Relaxed structures: Pmmn Ag3Sn(100) on P63/mmc Ti2AlC(0001)

1 cell of Ag3Sn(100) on 4 of Ti2AlC(0001), with [001] along [1-100]; the film is strained by +2.3% and +1.4% in the plane and −1.7% along its normal. The learned potential PET-MAD placed the film on the substrate, for up to three pairs of terminations. DFT then relaxed up to 6 Å on each side of the interface, with the rest of the substrate held and the rest of the film rigid, and the same atoms of each slab alone.

The interface (15 Ag, 8 Al, 8 C, 5 Sn and 16 Ti atoms), relaxed in r2SCAN+rVV10:
52
Lattice="0 5.2862 0 -6.104 0 0 0 0 38.4" pbc="T T F"
Al -6.098 1.76 7.604
Al -3.046 1.76 7.604
Al -4.572 4.403 7.604
Al -1.52 4.403 7.604
Ti -4.577 0.881 9.837
Ti -1.525 0.881 9.837
Ti -6.103 3.524 9.837
Ti -3.051 3.524 9.837
C -4.577 2.642 11
C -1.525 2.642 11
C -6.103 5.285 11
C -3.051 5.285 11
Ti -6.103 1.762 12.146
Ti -3.051 1.762 12.146
Ti -4.577 4.405 12.146
Ti -1.525 4.405 12.146
Al -4.578 0.881 14.395
Al -1.526 0.881 14.395
Al -3.052 3.524 14.395
Al 0 3.524 14.395
Ti -3.051 1.766 16.658
Ti 0.001 1.764 16.655
Ti -4.577 4.405 16.655
Ti -1.525 4.405 16.655
C -3.051 0.009 17.816
C -4.575 2.645 17.821
C -1.528 2.645 17.821
C 0.001 5.28 17.811
Ti -4.589 0.877 18.938
Ti -1.514 0.877 18.938
Ti -6.103 3.521 18.947
Ti -3.051 3.547 18.944
Ag -6.103 1.72 21.268
Sn -3.051 1.8 21.303
Ag -4.604 4.404 21.275
Ag -1.499 4.405 21.275
Ag -4.562 0.847 23.634
Ag -1.537 0.85 23.635
Ag -3.05 3.546 23.645
Sn 0.001 3.542 23.66
Ag -6.097 1.707 25.993
Sn -3.05 1.734 25.992
Ag -4.581 4.404 25.993
Ag -1.524 4.41 25.993
Ag -4.525 0.868 28.348
Ag -1.575 0.869 28.345
Sn -6.103 3.529 28.344
Ag -3.05 3.481 28.335
Ag 0 1.68 30.64
Ag -4.539 4.392 30.634
Ag -1.561 4.391 30.633
Sn -3.051 1.703 30.897

The strained slab of Pmmn Ag3Sn(100) alone (15 Ag and 5 Sn atoms), relaxed in r2SCAN+rVV10:
20
Lattice="0 5.2862 0 -6.104 0 0 0 0 23.04" pbc="T T F"
Sn -3.052 1.726 6.689
Ag 0 1.661 6.847
Ag -4.54 4.402 6.839
Ag -1.566 4.403 6.839
Sn -0.001 3.539 9.125
Ag -4.535 0.868 9.166
Ag -1.567 0.871 9.168
Ag -3.052 3.499 9.173
Ag -6.098 1.709 11.52
Sn -3.051 1.736 11.519
Ag -4.582 4.406 11.52
Ag -1.525 4.412 11.521
Ag -4.526 0.87 13.875
Ag -1.576 0.871 13.873
Ag -3.051 3.484 13.862
Sn 0 3.531 13.871
Ag -0.001 1.682 16.168
Ag -4.54 4.394 16.162
Ag -1.562 4.393 16.161
Sn -3.052 1.705 16.424

The interface (15 Ag, 8 Al, 8 C, 5 Sn and 16 Ti atoms), relaxed in r2SCAN+rVV10:
52
Lattice="0 5.2862 0 -6.104 0 0 0 0 38.4" pbc="T T F"
Ti -6.103 1.76 7.658
Ti -3.051 1.76 7.658
Ti -4.577 4.403 7.658
Ti -1.525 4.403 7.658
C -4.576 2.64 8.808
C -1.524 2.64 8.808
C -6.102 5.283 8.808
C -3.05 5.283 8.808
Ti -4.575 0.878 9.957
Ti -1.523 0.878 9.957
Ti -6.101 3.522 9.957
Ti -3.049 3.522 9.957
Al -3.052 1.762 12.215
Al 0 1.762 12.215
Al -4.578 4.405 12.215
Al -1.526 4.405 12.215
Ti -4.578 0.878 14.483
Ti -1.526 0.877 14.48
Ti -6.102 3.522 14.481
Ti -3.055 3.522 14.481
C -4.579 2.639 15.624
C -1.527 2.639 15.615
C -3.053 5.281 15.623
C 0 5.281 15.623
Ti -3.049 1.755 16.769
Ti -0.004 1.755 16.769
Ti -4.579 4.398 16.786
Ti -1.527 4.401 16.775
Al -4.579 0.908 18.982
Al -1.527 0.871 18.995
Al -3.014 3.501 18.981
Al -0.04 3.501 18.982
Ag -3.027 1.755 21.107
Ag -0.028 1.755 21.107
Ag -1.53 4.413 21.112
Sn -4.58 4.397 21.285
Ag -3.034 0.046 23.536
Ag -0.029 0.043 23.534
Ag -4.585 2.571 23.535
Sn -1.532 2.62 23.539
Ag -3.057 1.75 25.879
Ag -0.009 1.756 25.878
Sn -4.583 4.426 25.878
Ag -1.525 4.452 25.878
Ag -6.057 0.005 28.234
Ag -3.107 0.005 28.231
Sn -1.532 2.63 28.23
Ag -4.582 2.678 28.22
Ag -6.072 1.768 30.52
Ag -3.093 1.769 30.519
Ag -1.532 4.48 30.526
Sn -4.583 4.457 30.782
